Relaxed structures from a DFT study of the aqueous cleavage of the In-O bond of InF2(H2O)-OIn(OH)2(H2O) (a cluster model of In2O3) by HF with H3O⁺; 3 further explicit waters, its parts already together

They can include metastable forms and fragments. Learned potentials proposed many of the starting structures.

The reactants' complex (3 F, 16 H, 2 In and 9 O atoms, charge +1, singlet), relaxed in B3LYP-D4 in a continuum of water:
30
pbc="F F F"
O 0.774 -1.731 -1.924
In 1.018 0.333 -1.072
O 1.119 2.264 -0.284
O -1.053 0.561 -1.874
O 0.322 -0.469 0.795
In -1.44 0.346 1.708
O 3.148 -0.3 -0.656
F -2.878 0.939 3.038
F -2.324 1.456 0.149
F -1.717 -1.929 -1.496
O -0.07 2.086 2.008
O -2.543 -1.414 0.856
O 1.859 0.868 -3.096
O -0.687 -0.81 3.535
H 1.326 -2.397 -1.484
H 2.036 2.574 -0.232
H -1.44 -0.36 -1.868
H -1.589 1.029 -1.167
H 3.366 -0.325 0.291
H 3.821 0.271 -1.066
H -2.463 -2.216 1.396
H 0.439 2.236 1.127
H 0.237 -1.434 0.734
H -0.537 2.915 2.203
H -2.209 -1.658 -0.074
H -0.193 -1.984 -1.751
H 1.484 1.686 -3.468
H 1.715 0.182 -3.771
H -1.39 -1.141 4.118
H -0.131 -1.579 3.323

The products' complex (3 F, 16 H, 2 In and 9 O atoms, charge +1, singlet), relaxed in B3LYP-D4 in a continuum of water:
30
pbc="F F F"
O -2.309 -0.494 -0.972
In -1.559 -0.409 1.145
O -3.267 -0.724 2.208
O -0.652 -2.332 0.571
O -0.702 1.445 0.726
In 1.583 -0.252 -1.694
O -0.185 -0.728 2.896
F -0.229 -0.872 -2.447
F 3.315 -0.599 -2.667
F 1.658 -2.022 -0.544
O -0.951 2.64 -1.664
O 1.716 0.94 0.095
O 1.155 1.612 -2.795
O 2.283 -1.027 1.896
H -1.537 -0.626 -1.596
H -4.038 -0.584 1.637
H 0.241 -2.256 0.124
H -1.213 -2.846 -0.034
H 0.761 -0.852 2.602
H -0.18 0.029 3.506
H 0.765 1.212 0.387
H -0.953 2.204 -0.767
H -0.769 2.042 1.487
H -1.771 2.354 -2.094
H 2.071 0.404 0.846
H -2.737 0.334 -1.246
H 0.331 2.058 -2.4
H 1.873 2.264 -2.746
H 2.238 -1.633 1.125
H 3.063 -1.282 2.412

An intermediate (3 F, 16 H, 2 In and 9 O atoms, charge +1, singlet), relaxed in B3LYP-D4 in a continuum of water:
30
pbc="F F F"
O -1 1.963 -2.861
In -0.079 0.854 -1.121
O 1.158 -0.447 -2.182
O -1.859 -0.484 -1.303
O 0.713 0.108 0.718
In 0.451 -1.929 1.347
O -1.329 2.19 0.139
F -0.608 -1.198 3.006
F -1.359 -2.338 0.33
F 0.622 -3.864 2.016
O 2.441 -1.621 2.456
O 1.573 -2.39 -0.537
O 1.396 2.571 -1.205
O -2.071 0.904 2.314
H -0.356 2.446 -3.407
H 0.759 -0.706 -3.027
H -1.739 -1.257 -0.661
H -2.691 -0.049 -1.053
H -1.625 1.713 0.979
H -2.136 2.502 -0.303
H 1.321 -3.239 -0.933
H 2.946 -0.858 2.128
H 0.512 0.703 1.456
H 3.05 -2.377 2.409
H 1.41 -1.67 -1.252
H -1.487 1.386 -3.475
H 2.324 2.281 -1.195
H 1.31 3.203 -0.47
H -1.515 0.129 2.593
H -2.131 1.474 3.095

An intermediate (3 F, 16 H, 2 In and 9 O atoms, charge +1, singlet), relaxed in B3LYP-D4 in a continuum of water:
30
pbc="F F F"
O -0.595 -2.096 1.388
In -0.167 -1.723 -0.705
O -1.675 -2.084 -2.015
O 1.744 -0.95 -0.859
O -0.691 0.517 -0.34
In 0.091 1.631 1.573
O 0.42 -3.91 -0.749
F 0.876 2.63 3.181
F -1.703 2.682 1.522
F -0.765 0.057 2.662
O -3.145 1.298 -0.202
O 1.959 0.46 1.308
O 0.998 3.062 0.107
O 1.2 1.436 -1.997
H -1.377 -2.652 1.541
H -2.158 -1.259 -2.179
H 2.411 -1.631 -1.039
H 1.955 -0.126 0.477
H 1.214 -4.124 -0.23
H 0.584 -4.262 -1.64
H 2.142 -0.129 2.057
H -2.831 1.904 0.514
H -1.692 0.708 -0.388
H -0.264 0.965 -1.117
H -3.754 0.678 0.229
H -0.708 -1.251 1.941
H 1.827 3.447 0.436
H 1.22 2.597 -0.745
H 1.609 0.56 -1.778
H 1.273 1.563 -2.955
